Relaxed structures from a DFT study of interstitial Al in B4C (Cm)

They can include metastable forms and reference structures, such as a clean host or a free molecule. Learned potentials proposed many of the starting structures, and made any amorphous part.

A periodic cell (AlB252C63, net moment 1 μB), relaxed in r2SCAN with forces of up to 0.15 eV/Å left:
316
Lattice="1.4589 0 13.2618 -10.6971 -8.391 -4.4211 10.6971 -8.391 4.4211" pbc="T T T"
B -8.31 -9.298 -3.071
B -8.314 -7.497 -3.074
B -5.371 -9.769 -2.139
B -5.371 -7.026 -2.136
B -4.497 -11.189 -1.621
B -8.884 -8.397 -1.631
B -4.499 -5.601 -1.631
B -6.296 -11.19 -1.516
B -6.294 -5.601 -1.515
C -5.242 -8.395 -1.308
B -2.206 -5.61 -0.866
B -2.211 -11.192 -0.84
B -6.591 -8.395 -0.845
C -3.548 -11.178 -0.331
C -7.932 -8.394 -0.345
C -3.543 -5.598 -0.347
C -2.614 -2.803 -0.095
C -2.644 -13.978 -0.023
B -0.007 -11.192 0.007
B -4.374 -8.385 0.012
C -2.642 -8.381 -0.013
B 0.872 -15.343 0.525
B 0.861 -12.626 0.532
B -3.501 -12.544 0.528
B -7.883 -9.751 0.519
B -3.503 -9.82 0.534
B 0.873 -9.757 0.523
B -7.881 -7.033 0.517
B 0.878 -7.038 0.521
B -3.507 -6.943 0.537
B -3.503 -4.221 0.468
B 0.874 -4.158 0.517
B 0.89 -1.439 0.512
B -1.943 -1.876 1.234
B -1.997 -13.088 1.348
B 2.379 -12.095 1.343
B -6.372 -10.282 1.342
B 2.381 -10.292 1.34
B -6.375 -6.493 1.343
B 2.382 -6.488 1.343
B 2.379 -4.687 1.348
B -1.973 -3.696 1.278
B -0.575 -15.876 1.422
B -2.008 -14.893 1.352
B -0.576 -12.097 1.442
B -0.573 -10.277 1.438
B -4.947 -9.292 1.441
B -1.994 -9.28 1.353
B -4.952 -7.474 1.443
B -1.998 -7.476 1.359
B -0.569 -6.505 1.428
B -0.569 -4.693 1.415
B -0.543 -0.905 1.399
B -3.437 -4.179 2.205
B 0.941 -15.364 2.27
B -3.433 -12.563 2.275
B 0.944 -12.612 2.277
B 5.322 -12.573 2.257
B -7.81 -9.765 2.269
B -3.43 -9.807 2.283
B 0.948 -9.768 2.271
B 5.318 -9.8 2.253
B -7.814 -7.022 2.266
B 0.947 -7.018 2.27
B 5.319 -6.959 2.26
B -3.446 -6.945 2.294
B 0.931 -4.171 2.271
B 5.323 -4.22 2.277
B 0.937 -1.426 2.267
B -2.51 -2.736 2.64
B -2.567 -13.992 2.789
B 1.825 -11.19 2.79
B -2.558 -8.379 2.803
B 6.194 -8.376 2.764
B 1.817 -5.59 2.791
B 0.025 -11.189 2.909
B -4.356 -8.386 2.919
B 4.397 -8.381 2.892
B 0.02 -5.599 2.893
C 5.45 -11.188 3.048
C 1.069 -13.99 3.097
C -3.297 -11.184 3.104
C -7.675 -8.395 3.099
C 1.08 -8.39 3.094
C 5.451 -5.593 3.099
C -3.368 -5.52 3.144
C 1.032 -2.798 3.112
B 8.503 -8.338 3.522
B -0.276 -13.987 3.573
B -4.64 -11.201 3.575
B 4.113 -11.182 3.551
B -9.019 -8.387 3.571
B -0.26 -8.415 3.569
B -4.743 -5.598 3.63
B 4.11 -5.596 3.579
B -0.316 -2.816 3.575
C 7.165 -8.345 4.022
C -1.613 -13.99 4.079
C -5.981 -11.19 4.073
C 2.782 -11.187 4.077
C -1.599 -8.403 4.084
C -6.068 -5.679 4.114
C 2.766 -5.589 4.076
C -1.669 -2.799 4.083
B 6.343 -11.169 4.335
B 1.944 -13.987 4.413
C 3.679 -13.988 4.394
B -2.427 -11.194 4.424
C -0.694 -11.194 4.399
B -6.814 -8.42 4.429
C -5.076 -8.412 4.408
B 1.951 -8.39 4.416
C 3.677 -8.371 4.384
C -0.698 -5.615 4.394
B 6.321 -5.588 4.423
Al -3.6 -3.464 4.359
B 1.936 -2.797 4.42
C 3.673 -2.794 4.391
B -2.43 -5.631 4.45
B 7.249 -9.721 4.829
B -1.558 -12.632 4.946
B 2.821 -12.549 4.94
B -5.93 -9.846 4.946
B 2.834 -9.822 4.942
B 7.19 -7.02 4.948
B 2.818 -6.949 4.941
B 2.82 -4.231 4.939
B -1.55 -9.765 4.951
B -1.545 -7.065 4.955
B -5.952 -7.006 4.965
B -1.519 -4.209 4.979
B -0.056 -15.887 5.748
B 5.787 -10.206 5.686
B 4.345 -9.253 5.736
B 1.368 -14.897 5.84
B 1.375 -13.077 5.844
B 4.327 -13.08 5.759
B -0.044 -12.095 5.763
B 5.743 -12.058 5.772
B -0.036 -10.295 5.767
B -4.422 -9.312 5.771
B 1.39 -9.306 5.85
B -4.431 -7.516 5.779
B 1.384 -7.49 5.847
B 4.329 -7.468 5.762
B -0.033 -6.512 5.762
B -0.024 -4.708 5.781
B 4.329 -3.691 5.758
B 1.372 -1.89 5.849
B -0.048 -0.904 5.758
B -2.997 -12.099 5.858
B -2.993 -10.289 5.86
B -7.376 -9.327 5.857
B -7.387 -7.518 5.871
B -2.984 -6.555 5.876
B 5.748 -6.492 5.855
B 5.75 -4.679 5.852
B 1.384 -3.705 5.852
B -2.977 -4.78 5.992
B 7.371 -9.673 6.542
B -1.478 -12.617 6.694
B 2.892 -12.56 6.69
B -5.859 -9.835 6.698
B -1.473 -9.781 6.699
B 2.921 -9.813 6.692
B -1.458 -7.051 6.707
B -5.869 -7.008 6.71
B 2.893 -6.965 6.691
B 7.234 -7.032 6.717
B -1.454 -4.195 6.727
B 2.896 -4.217 6.688
B 6.316 -10.989 7.092
B 3.744 -13.997 7.214
B -0.588 -11.199 7.215
B -4.985 -8.417 7.219
B 3.784 -8.368 7.224
B -0.577 -5.62 7.225
B 3.766 -2.795 7.207
B 1.957 -13.986 7.313
B -2.394 -11.197 7.331
B -6.781 -8.419 7.33
B 1.981 -8.399 7.318
B 10.712 -8.397 7.311
B 6.336 -5.597 7.33
B 1.972 -2.799 7.318
B -2.359 -5.648 7.372
C -1.355 -13.995 7.511
C -5.721 -11.194 7.532
C 3.059 -11.193 7.513
C -1.344 -8.412 7.529
C 7.309 -8.41 7.489
C 3.03 -5.583 7.513
C -1.367 -2.809 7.519
C -5.756 -5.673 7.57
B 1.735 -11.193 8.042
B -2.688 -8.422 8.009
B 1.7 -5.611 8.007
B 5.963 -8.866 8.094
C 0.368 -11.196 8.501
C 5.783 -10.386 8.47
C -4.03 -8.405 8.506
C 0.361 -5.613 8.51
C 4.649 -8.281 8.551
B -0.488 -13.99 8.836
C 1.245 -13.994 8.81
B -4.853 -11.19 8.847
C -3.12 -11.192 8.824
B 4.021 -11.211 8.795
B -9.219 -8.389 8.826
C -7.493 -8.398 8.818
B -0.474 -8.406 8.849
C 1.258 -8.401 8.819
B 8.208 -8.398 8.803
C 9.981 -8.394 8.797
C -3.116 -5.62 8.831
B 3.884 -5.565 8.85
C 5.62 -5.58 8.824
B -0.484 -2.804 8.833
C 1.249 -2.804 8.804
B -4.859 -5.623 8.853
B 9.12 -6.968 9.348
B 0.386 -15.425 9.36
B 4.803 -12.694 9.409
B -3.983 -12.625 9.369
B 0.392 -12.556 9.361
B -3.98 -9.759 9.374
B 0.395 -9.84 9.37
B 9.135 -9.792 9.364
B 4.594 -9.631 9.373
B -3.982 -7.051 9.377
B 0.398 -6.972 9.373
B 4.751 -6.978 9.354
B -3.984 -4.174 9.359
B 0.397 -4.242 9.354
B 4.764 -4.148 9.37
B 0.391 -1.365 9.351
B 6.31 -10.347 10.146
B 1.897 -14.899 10.186
B 1.9 -13.099 10.177
B -2.475 -12.091 10.192
B -2.474 -10.291 10.195
B 1.906 -9.314 10.188
B 1.909 -7.5 10.188
B -2.474 -6.511 10.197
B 6.265 -6.486 10.183
B -2.474 -4.709 10.184
B 6.273 -4.687 10.19
B 1.901 -3.697 10.175
B 1.897 -1.906 10.172
B -1.059 -14.897 10.267
B -1.054 -13.08 10.271
B 3.329 -12.139 10.273
B -5.427 -10.281 10.278
B 3.307 -10.34 10.26
B -1.049 -9.308 10.281
B 7.696 -9.304 10.3
B -1.048 -7.495 10.281
B 7.679 -7.486 10.261
B -5.426 -6.519 10.286
B 3.317 -6.48 10.282
B 3.32 -4.671 10.282
B -1.05 -3.718 10.257
B -1.054 -1.89 10.257
B 6.237 -12.273 10.433
B 0.459 -15.41 11.108
B 0.464 -12.567 11.108
B 0.465 -9.823 11.119
B 4.863 -9.782 11.084
B 9.215 -9.818 11.112
B 0.471 -6.981 11.117
B 4.832 -7.007 11.108
B 9.206 -6.975 11.1
B 0.471 -4.229 11.097
B 4.836 -4.167 11.12
B 0.468 -1.378 11.097
B 4.774 -12.684 11.178
B 1.329 -13.989 11.63
B 1.348 -8.403 11.635
B 10.087 -8.394 11.623
B 5.709 -5.59 11.632
B 1.34 -2.802 11.616
B -0.464 -13.985 11.745
B 5.671 -11.224 11.68
B 8.289 -8.389 11.738
B 3.914 -5.59 11.747
B -0.444 -2.812 11.704
B 3.907 -11.22 11.757
B -0.453 -8.397 11.753
C 0.589 -11.197 11.944
C 4.972 -8.398 11.92
C 0.598 -5.598 11.932
B 3.599 -13.987 12.437
B 7.984 -11.175 12.424
B 3.631 -8.409 12.393
B 7.998 -5.594 12.407
B 3.628 -2.81 12.407
C 2.259 -13.983 12.929
C 6.651 -11.185 12.941
C 2.298 -8.397 12.924
C 11.035 -8.393 12.912
C 6.662 -5.586 12.919
C 2.286 -2.802 12.91
C 3.184 -11.195 13.238
B 5.827 -8.385 13.247
C 7.564 -8.385 13.224
C 3.194 -5.593 13.239
B 1.466 -5.602 13.254
B 6.703 -9.816 13.78
B 6.703 -6.949 13.772
B 8.216 -9.283 14.591
B 8.212 -7.484 14.585
B 5.265 -13.091 14.691
B 5.259 -9.293 14.684
B 5.262 -7.475 14.684
B 5.268 -3.705 14.697
C 11.312 -8.401 16.346

A periodic cell (AlB252C63, charge +2, net moment 1 μB), relaxed in r2SCAN:
316
Lattice="1.4589 0 13.2618 -10.6971 -8.391 -4.4211 10.6971 -8.391 4.4211" pbc="T T T"
B -8.292 -9.285 -3.074
B -8.311 -7.486 -3.075
B -5.379 -7.019 -2.151
B -5.364 -9.765 -2.146
B -4.484 -11.188 -1.632
B -8.86 -8.367 -1.613
B -4.513 -5.597 -1.641
B -6.272 -11.188 -1.509
B -6.305 -5.596 -1.52
C -5.238 -8.391 -1.322
B -2.226 -5.621 -0.88
B -2.209 -11.188 -0.845
B -6.575 -8.385 -0.837
C -3.561 -5.606 -0.353
C -3.546 -11.188 -0.335
C -7.916 -8.385 -0.331
C -2.694 -2.797 -0.063
C -2.642 -13.984 -0.023
B -0.004 -11.188 -0.002
B -4.375 -8.396 0.002
C -2.643 -8.392 -0.023
B 0.871 -15.342 0.524
B 0.869 -12.624 0.525
B -3.499 -12.547 0.528
B -3.499 -9.829 0.528
B 0.869 -9.752 0.525
B -7.855 -9.737 0.543
B -7.878 -7.025 0.529
B -3.507 -6.962 0.523
B 0.871 -7.034 0.525
B -3.563 -4.261 0.498
B 0.906 -4.166 0.521
B 0.907 -1.428 0.52
B -1.999 -14.884 1.346
B -1.991 -13.086 1.347
B 2.379 -12.088 1.344
B 2.378 -10.288 1.344
B -1.991 -9.289 1.346
B -1.999 -7.492 1.346
B -6.373 -6.495 1.347
B 2.386 -6.499 1.347
B 2.405 -4.699 1.349
B -2.1 -3.723 1.287
B -2.1 -1.871 1.287
B -0.574 -15.86 1.441
B -0.573 -12.097 1.432
B -6.343 -10.289 1.359
B -0.574 -10.279 1.432
B -4.936 -9.301 1.44
B -4.95 -7.485 1.434
B -0.574 -6.516 1.442
B -0.56 -4.725 1.433
B -0.559 -0.87 1.432
B 0.948 -15.346 2.277
B -3.424 -12.563 2.277
B 0.942 -12.608 2.272
B 5.313 -12.565 2.266
B -7.778 -9.761 2.287
B -3.424 -9.813 2.276
B 0.941 -9.768 2.273
B 5.313 -9.811 2.266
B -7.809 -7.017 2.277
B -3.437 -6.972 2.272
B 0.948 -7.029 2.278
B 5.318 -6.966 2.27
B -3.486 -4.237 2.268
B 1.005 -4.198 2.314
B 5.334 -4.219 2.275
Al -0.587 -2.797 2.316
B 1.006 -1.395 2.312
B -2.554 -13.986 2.794
B 1.814 -11.188 2.791
B -2.554 -8.39 2.794
B 6.185 -8.388 2.781
B 1.837 -5.618 2.809
B -2.654 -2.797 2.803
B 0.017 -11.188 2.904
B -4.352 -8.393 2.908
B 4.392 -8.39 2.902
B 0.029 -5.621 2.925
C 1.069 -13.982 3.1
C -3.3 -11.188 3.098
C 5.429 -11.188 3.087
C -7.671 -8.389 3.105
C 1.068 -8.393 3.101
C -3.319 -5.593 3.096
C 5.46 -5.593 3.099
C 1.074 -2.795 3.204
B 8.471 -8.364 3.541
B -0.272 -13.962 3.588
B -4.643 -11.188 3.575
B 4.082 -11.188 3.559
B -9.016 -8.387 3.576
B -0.272 -8.414 3.588
B -4.66 -5.618 3.591
B 4.123 -5.599 3.584
C -1.611 -13.984 4.085
C -5.977 -11.189 4.095
C 2.755 -11.188 4.085
C -1.611 -8.392 4.085
C 7.137 -8.379 4.068
C -5.997 -5.596 4.086
C 2.782 -5.6 4.09
C -1.622 -2.798 4.059
B -0.089 -2.792 4.332
B 1.939 -13.985 4.423
C 3.671 -13.984 4.395
B -2.436 -11.188 4.422
C -0.702 -11.188 4.398
B 6.286 -11.188 4.4
B -6.808 -8.393 4.427
C -5.077 -8.395 4.4
B 1.939 -8.391 4.423
C 3.671 -8.392 4.396
B -2.446 -5.596 4.417
C -0.705 -5.604 4.394
B 6.322 -5.59 4.423
B 2.052 -2.797 4.432
C 3.73 -2.797 4.407
B -1.563 -12.622 4.949
B 2.804 -12.548 4.946
B -1.564 -9.754 4.949
B 2.804 -9.828 4.946
B 7.135 -9.725 4.919
B -1.562 -7.033 4.944
B 7.19 -7.023 4.944
B -1.587 -4.157 4.942
B -5.935 -9.83 4.952
B -5.94 -6.958 4.95
B 2.819 -6.96 4.95
B 2.841 -4.249 4.964
B -0.053 -4.669 5.736
B -0.053 -0.927 5.734
B -0.051 -15.881 5.76
B 4.306 -13.089 5.762
B -0.053 -12.089 5.767
B 5.714 -12.101 5.843
B -0.054 -10.287 5.767
B 5.713 -10.275 5.843
B -4.426 -9.292 5.768
B 4.306 -9.287 5.762
B -4.428 -7.492 5.767
B 4.324 -7.49 5.768
B -0.052 -6.495 5.761
B 4.354 -3.696 5.78
B 1.371 -14.898 5.853
B 1.365 -13.08 5.856
B -3.006 -12.097 5.856
B -3.006 -10.28 5.856
B -7.38 -9.302 5.859
B 1.365 -9.296 5.855
B -7.382 -7.486 5.858
B 1.37 -7.479 5.854
B -3.007 -6.504 5.852
B 5.748 -6.501 5.855
B -3.018 -4.688 5.853
B 5.76 -4.684 5.862
B 1.405 -3.705 5.855
B 1.406 -1.89 5.855
B -1.488 -12.611 6.696
B 2.879 -12.563 6.696
B -5.862 -9.813 6.698
B -1.489 -9.765 6.696
B 2.88 -9.812 6.696
B 7.211 -9.748 6.689
B -5.863 -6.968 6.696
B -1.487 -7.014 6.691
B 2.888 -6.968 6.698
B 7.261 -7.014 6.693
B -1.5 -4.168 6.693
B 2.919 -4.224 6.708
B 3.757 -13.986 7.213
B -0.613 -11.188 7.214
B -4.986 -8.391 7.215
B 3.757 -8.39 7.213
B -0.606 -5.585 7.202
B 3.783 -2.797 7.222
B 1.962 -13.989 7.326
B -2.409 -11.189 7.326
B 6.284 -11.188 7.318
B -6.78 -8.391 7.324
B 1.962 -8.388 7.326
B 10.726 -8.364 7.345
B -2.407 -5.591 7.323
B 6.345 -5.593 7.329
B 1.969 -2.797 7.326
C -1.356 -13.991 7.517
C -5.728 -11.188 7.526
C 3.009 -11.188 7.518
C -1.357 -8.386 7.517
C 7.378 -8.392 7.517
C -5.735 -5.593 7.517
C 3.026 -5.596 7.526
C -1.362 -2.797 7.516
B 1.667 -11.188 7.997
B -2.7 -8.394 7.993
B 6.037 -8.367 8.012
B 1.681 -5.598 7.997
C 0.332 -11.188 8.507
C -4.038 -8.393 8.503
C 4.7 -8.389 8.507
C 0.337 -5.59 8.494
B -0.489 -13.989 8.84
C 1.243 -13.988 8.817
B -4.859 -11.188 8.847
C -3.128 -11.188 8.817
B 3.871 -11.188 8.843
C 5.599 -11.188 8.816
B -9.235 -8.39 8.833
C -7.498 -8.388 8.82
B -0.489 -8.388 8.84
C 1.243 -8.388 8.818
B 8.252 -8.39 8.838
C 9.993 -8.381 8.814
B -4.866 -5.594 8.837
C -3.132 -5.593 8.813
B 3.889 -5.593 8.848
C 5.621 -5.591 8.822
B -0.49 -2.798 8.837
C 1.245 -2.798 8.816
B 0.384 -15.425 9.361
B -3.984 -12.625 9.367
B 0.383 -12.551 9.367
B 4.749 -12.626 9.367
B -3.984 -9.752 9.367
B 0.383 -9.825 9.367
B 4.749 -9.751 9.367
B 9.11 -9.83 9.363
B -3.991 -7.032 9.361
B 0.384 -6.951 9.362
B 4.757 -7.027 9.371
B 9.135 -6.952 9.365
B -3.996 -4.158 9.36
B 0.385 -4.234 9.361
B 4.762 -4.156 9.373
B 0.385 -1.361 9.36
B 1.894 -14.889 10.185
B 1.891 -13.089 10.187
B -2.473 -12.089 10.182
B 6.26 -12.088 10.182
B -2.474 -10.287 10.183
B 6.26 -10.288 10.182
B 1.892 -9.287 10.187
B 1.894 -7.486 10.185
B -2.484 -6.494 10.18
B 6.27 -6.493 10.188
B -2.487 -4.693 10.18
B 6.271 -4.693 10.189
B 1.894 -3.698 10.187
B 1.893 -1.896 10.187
B -1.06 -14.899 10.273
B -1.058 -13.081 10.274
B 3.309 -12.098 10.277
B -5.42 -10.282 10.283
B 3.308 -10.279 10.277
B -1.058 -9.296 10.275
B 7.68 -9.299 10.274
B -1.061 -7.479 10.274
B 7.69 -7.482 10.273
B -5.433 -6.502 10.27
B 3.316 -6.5 10.28
B 3.317 -4.684 10.28
B -1.062 -3.709 10.268
B -1.062 -1.886 10.268
B 0.457 -15.408 11.112
B 0.458 -12.564 11.115
B 4.828 -12.61 11.113
B 0.458 -9.812 11.115
B 4.828 -9.766 11.114
B 9.197 -9.817 11.114
B 0.456 -6.968 11.113
B 4.834 -7.017 11.117
B 9.211 -6.972 11.112
B 0.455 -4.22 11.112
B 4.835 -4.173 11.12
B 0.455 -1.374 11.112
B 1.332 -13.989 11.632
B 5.704 -11.188 11.629
B 1.332 -8.388 11.633
B 10.091 -8.401 11.623
B 5.712 -5.595 11.636
B 1.327 -2.797 11.634
B -0.464 -13.987 11.746
B 3.907 -11.188 11.746
B -0.464 -8.39 11.747
B 8.29 -8.395 11.744
B 3.918 -5.595 11.746
B -0.473 -2.797 11.727
C 0.59 -11.188 11.937
C 4.962 -8.392 11.938
C 0.588 -5.589 11.946
B 3.618 -13.977 12.408
B 7.991 -11.189 12.419
B 3.618 -8.399 12.408
B 7.998 -5.59 12.415
B 3.625 -2.797 12.402
C 2.281 -13.989 12.924
C 6.652 -11.188 12.919
C 2.281 -8.387 12.925
C 11.034 -8.396 12.914
C 6.66 -5.592 12.924
C 2.284 -2.797 12.933
C 3.189 -11.188 13.238
C 7.565 -8.392 13.234
C 3.199 -5.596 13.242
B 5.831 -8.391 13.258
B 1.462 -5.595 13.255
B 6.701 -9.828 13.781
B 6.706 -6.953 13.782
B 8.211 -9.292 14.601
B 8.213 -7.491 14.601
B 5.257 -13.078 14.691
B 5.258 -9.299 14.691
B 5.264 -7.483 14.691
B 5.278 -3.703 14.704
C 11.285 -8.396 16.366

A periodic cell (AlB96C24, charge +3), relaxed in r2SCAN with forces of up to 0.11 eV/Å left:
121
Lattice="-4.8622 0 8.8409 -8.7521 -5.594 -0.0004 8.7521 -5.594 0.0004" pbc="T T T"
B -4.376 -2.797 0.003
B 0.867 -9.726 0.516
B 0.869 -7.055 0.514
B 5.245 -6.955 0.531
B -3.465 -6.939 0.508
B -3.505 -4.232 0.53
B 0.815 -4.241 0.479
B 5.289 -4.249 0.508
B 0.821 -1.353 0.48
B -1.988 -9.287 1.346
B -1.988 -7.497 1.344
B -6.369 -6.361 1.328
B 2.383 -4.828 1.323
B -2.003 -3.698 1.346
Al 2.1 -2.796 1.337
B -2.003 -1.897 1.345
B -0.577 -10.253 1.432
B 3.816 -7.493 1.442
B -4.857 -7.435 1.43
B 2.379 -6.559 1.36
B -0.577 -6.528 1.433
B -0.609 -4.716 1.424
B -6.373 -4.629 1.358
B -4.936 -3.691 1.444
B 3.896 -3.749 1.432
B -0.608 -0.875 1.427
B 0.932 -9.738 2.282
B -3.404 -6.953 2.291
B 0.933 -7.041 2.281
B 5.323 -6.967 2.283
B -7.871 -6.93 2.289
B 0.877 -4.255 2.288
B -3.428 -4.219 2.282
B 5.349 -4.234 2.29
B -2.538 -8.39 2.8
B 1.814 -5.635 2.81
B -6.938 -5.549 2.812
B -2.547 -2.796 2.796
B -4.318 -8.391 2.937
B -8.757 -5.553 2.917
B -0.005 -5.633 2.916
B -4.344 -2.797 2.92
C 1.064 -8.389 3.119
C -3.3 -5.591 3.108
C 5.452 -5.595 3.109
C 1.098 -2.796 3.061
B -0.266 -2.796 3.547
B -0.271 -8.389 3.622
B -4.637 -5.565 3.605
B 4.114 -5.62 3.604
C -1.617 -8.389 4.095
C -5.987 -5.585 4.083
C 2.763 -5.599 4.082
C -1.586 -2.795 4.084
B -6.797 -8.391 4.426
C -5.07 -8.39 4.395
C -9.46 -5.582 4.403
B -2.431 -5.593 4.426
C -0.708 -5.602 4.402
B -6.803 -2.797 4.43
C -5.073 -2.795 4.405
B -2.432 -0.003 4.427
B -5.937 -6.947 4.94
B -1.55 -4.161 4.942
B 2.817 -4.24 4.94
B -1.548 -1.432 4.943
B -1.569 -9.749 4.955
B -1.566 -7.032 4.955
B 2.813 -6.956 4.955
B -5.936 -4.23 4.954
B -4.428 -9.295 5.763
B -7.386 -7.48 5.841
B -4.428 -7.489 5.76
B -8.798 -6.488 5.761
B -0.051 -6.5 5.774
B -8.804 -4.69 5.771
B -0.046 -4.701 5.759
B -4.43 -3.698 5.773
B 1.367 -3.706 5.845
B -4.43 -1.896 5.771
B -3.008 -10.278 5.858
B 1.372 -7.482 5.864
B -3.007 -6.502 5.859
B -3.003 -4.676 5.861
B -7.379 -3.704 5.865
B -3.001 -0.915 5.864
B -1.487 -9.757 6.698
B -5.869 -6.971 6.681
B -1.486 -7.023 6.697
B 2.888 -6.962 6.703
B -5.863 -4.224 6.702
B -1.482 -4.176 6.692
B 2.884 -4.216 6.682
B -1.481 -1.415 6.692
B -4.993 -8.39 7.201
B -9.367 -5.587 7.219
B -0.615 -5.598 7.219
B -5.006 -2.796 7.219
B -6.781 -8.391 7.311
B -11.158 -5.578 7.324
B -2.407 -5.609 7.322
B -6.793 -2.797 7.34
C -1.351 -8.39 7.526
C -5.739 -5.607 7.507
C 3.014 -5.581 7.509
C -1.308 -2.796 7.517
B -2.712 -2.797 7.711
B -2.702 -8.391 7.969
B -7.087 -5.576 7.964
B 1.665 -5.61 7.965
C -4.042 -8.39 8.486
C -8.414 -5.585 8.503
C 0.338 -5.6 8.503
C -3.979 -2.796 8.496
B -4.9 -11.14 8.827
B -9.194 -8.392 8.815
C -7.488 -8.39 8.81
C -11.893 -5.55 8.802
B -4.9 -5.644 8.825
C -3.142 -5.634 8.8
C -7.511 -2.795 8.822
